Relaxed surfaces of Sr7Ge2S6 (Fmm2)

Miller indices refer to the conventional cell with roughly a = 17.1 Å, b = 17.1 Å, c = 12.1 Å. A slab's termination, or an adsorbate's site, needn't be the most stable one. Unless it was free, the lattice is the bulk crystal's, which may come from another functional.

A (001) slab (8 Ge, 24 S and 28 Sr atoms), relaxed in r2SCAN with the first 30 atoms held:
60
Lattice="12.0957 0 0 -0.0352 12.0956 0 0 0 24.8525" pbc="T T F"
Ge 0.964 0.966 9.933
Ge 11.097 11.129 9.933
S 4.473 4.486 10.643
S 7.588 7.61 10.643
Sr 4.523 1.535 10.739
Sr 1.522 4.527 10.739
Sr 10.539 7.568 10.739
Sr 7.538 10.561 10.739
Sr 7.42 4.662 10.822
Sr 4.641 7.433 10.822
S 7.462 1.583 10.854
S 10.499 4.629 10.854
S 1.562 7.466 10.854
S 4.599 10.512 10.854
Sr 10.296 1.795 11.107
Sr 1.765 10.301 11.107
S 4.466 1.326 13.746
S 1.313 4.469 13.746
S 10.747 7.626 13.746
S 7.595 10.769 13.746
Sr 1.522 1.527 13.828
Sr 10.538 10.569 13.828
Sr 7.395 1.543 13.885
S 10.494 1.597 13.927
Sr 10.539 4.697 13.885
Sr 1.521 7.399 13.885
S 1.567 10.498 13.927
Sr 4.666 10.553 13.885
Ge 6.91 5.171 14.211
Ge 5.15 6.925 14.211
Sr 4.44 4.453 7.737
Sr 7.621 7.643 7.737
Sr 7.542 1.421 7.844
Sr 10.662 4.55 7.844
Sr 1.399 7.546 7.844
Sr 4.519 10.675 7.844
S 4.719 1.496 7.853
S 7.623 4.459 7.853
S 1.482 4.723 7.853
S 10.578 7.372 7.853
S 4.437 7.636 7.853
S 7.341 10.599 7.853
Ge 11.209 0.884 8.182
Ge 0.852 11.211 8.182
Ge 5.067 5.082 16.018
Ge 6.993 7.014 16.018
Sr 4.542 1.52 16.578
Sr 1.507 4.546 16.578
Sr 10.553 7.549 16.578
Sr 7.519 10.575 16.578
Sr 10.623 1.468 16.778
Sr 1.437 10.627 16.778
S 1.56 1.564 16.866
S 10.501 10.532 16.866
S 7.555 1.431 16.963
S 10.651 4.536 16.963
S 1.409 7.559 16.963
S 4.505 10.665 16.963
Sr 7.825 4.258 17.237
Sr 4.235 7.838 17.237

A (113) slab (12 Ge, 36 S and 42 Sr atoms), relaxed in r2SCAN with the first 39 atoms held:
90
Lattice="12.0957 0 0 -5.995 19.1242 0 0 0 28.8992" pbc="T T F"
Sr 1.8 1.145 11.998
Ge -0.845 11.015 12.187
S 7.623 3.844 12.409
Sr 10.574 3.853 12.514
S 7.414 13.492 12.522
Sr 4.676 3.955 12.635
Sr 4.544 13.232 12.582
S 1.597 3.914 12.655
Ge 0.915 12.679 12.742
S 4.508 6.808 13.397
Sr 7.455 6.584 13.511
Sr 1.557 6.738 13.475
Sr -4.473 16.257 13.53
S -1.529 16.473 13.515
S -1.562 6.605 13.552
Sr 1.4 16.224 13.579
S 4.499 16.159 13.602
Ge 0.999 10.371 13.835
Sr 4.558 9.577 14.421
Ge -0.928 12.205 14.446
S 1.635 18.99 14.354
Sr 10.573 0.03 14.496
S 7.497 9.495 14.514
Sr 4.701 0.027 14.555
S 1.602 0.065 14.612
Sr -1.765 9.214 14.687
S 10.782 2.848 15.348
Sr 7.608 12.489 15.391
S 4.669 12.499 15.516
Sr 1.557 3.019 15.552
Sr 1.835 12.62 15.822
Ge 5.186 3.366 16.011
S -4.438 15.319 16.233
S 1.348 5.843 16.346
Sr -1.486 15.328 16.337
Sr -1.521 5.583 16.406
S 1.632 15.389 16.479
Sr 4.711 15.43 16.458
Ge 6.945 5.03 16.565
S -1.204 18.37 7.971
Sr 1.558 18.555 8.033
Ge 4.88 18.98 8.661
S 7.363 2.096 8.812
Sr 4.543 1.939 8.858
Ge 0.462 1.498 9.256
Sr 7.658 4.845 9.677
Sr 1.408 4.848 9.81
S 4.453 4.805 9.773
S -1.496 5.035 9.839
Ge -5.215 18.176 10.078
Sr -1.476 17.38 10.55
S 1.509 7.554 10.705
Sr -1.401 7.672 10.736
Sr 4.459 7.755 10.653
S 1.448 17.172 10.713
S 7.659 7.802 10.779
Sr 4.239 16.816 10.774
Ge 10.989 0.663 11.13
Sr 7.645 1.042 11.518
S 4.761 10.556 11.702
Sr 7.586 10.629 11.696
S 4.646 1.043 11.796
Sr 1.583 18.225 17.078
Sr 7.457 8.528 17.322
Sr 1.583 8.574 17.277
S 4.532 8.736 17.327
Sr -4.488 18.16 17.253
S 4.578 18.237 17.437
S -1.557 8.404 17.468
S -1.44 18.054 17.493
Ge 7.047 2.692 17.634
Sr 10.634 1.985 18.047
Ge 5.133 4.52 18.321
Sr -1.363 11.166 18.327
Sr 4.682 11.368 18.349
S 7.744 11.361 18.288
S 1.49 1.874 18.405
S 1.614 11.356 18.449
Sr 4.309 1.519 18.608
Sr 1.611 4.803 18.98
S -1.355 4.675 19.366
Sr 7.913 4.815 19.716
Sr 4.669 7.639 19.953
S 1.691 7.487 20.175
Sr -1.34 7.562 20.222
S 7.679 7.572 20.288
Sr 1.691 10.256 21.048
Sr 7.713 10.352 20.985
S -1.349 10.331 21.119
S 4.709 10.328 21.108
